Relaxed point defects in InP (F-43m)

Each is one defect in a periodic cell, named by the atoms that it adds and removes. Nearby atoms may have rearranged, and its site needn't be the most stable one. Unless it was free, the lattice is the bulk crystal's, which may come from another functional.

One interstitial Pd atom (In32P32Pd), relaxed in r2SCAN+rVV10 with the lattice free:
65
Lattice="0.0009 -0.0009 -11.7908 11.7908 -0.0009 -0.0009 11.7926 -11.7926 -11.7926" pbc="T T T"
In 17.693 -11.788 -23.572
P 13.269 -10.308 -22.096
In 14.748 -11.792 -20.643
In 20.634 -11.788 -20.632
P 10.301 -10.293 -19.166
P 16.235 -10.329 -19.174
In 11.79 -11.782 -17.761
In 17.705 -11.792 -17.686
In 8.838 -8.83 -17.673
In 14.784 -8.828 -17.723
In 11.799 -5.906 -17.685
P 13.3 -10.258 -16.238
P 19.158 -10.308 -16.208
P 10.315 -7.359 -16.207
P 16.225 -7.368 -16.212
P 7.375 -4.426 -16.211
P 13.278 -4.44 -16.216
In 14.823 -11.782 -14.729
In 11.808 -8.824 -14.746
In 17.692 -8.835 -14.733
In 8.842 -5.894 -14.732
In 14.747 -5.906 -14.737
In 11.789 -3.024 -14.728
In 5.913 -2.948 -14.736
P 10.331 -10.323 -13.269
P 7.379 -7.371 -13.258
P 13.268 -7.359 -13.254
P 4.444 -4.435 -13.274
P 7.366 -1.469 -13.253
P 16.227 -10.293 -13.239
P 10.3 -4.428 -13.238
P 1.508 -1.5 -13.203
In 8.857 -8.848 -11.795
In 14.735 -8.83 -11.777
In 5.908 -5.9 -11.785
In 11.794 -5.893 -11.78
In 2.993 -2.985 -11.772
In 8.837 -2.936 -11.776
In 0.016 -0.008 -11.769
P 19.17 -10.312 -10.318
P 10.319 -7.371 -10.317
P 16.218 -7.362 -10.309
P 7.369 -4.419 -10.308
P 13.273 -4.426 -10.313
P 4.433 -1.474 -10.312
P 10.314 -1.469 -10.305
In 11.798 -2.948 -8.852
In 11.794 -8.834 -8.84
In 17.699 -8.839 -8.847
In 8.847 -5.9 -8.846
In 14.745 -5.888 -8.835
In 5.896 -2.946 -8.834
P 7.369 -7.361 -7.366
P 13.273 -7.367 -7.372
P 4.418 -4.41 -7.356
P 10.336 -4.435 -7.382
P 1.486 -1.478 -7.384
P 7.374 -1.474 -7.371
In 5.896 -5.887 -5.893
In 8.834 -2.985 -5.931
In 2.942 -2.934 -5.88
P 4.446 -1.478 -4.424
P 10.265 -1.5 -4.446
Pd 0.345 -0.337 -3.284
In 8.831 -0.008 -2.955
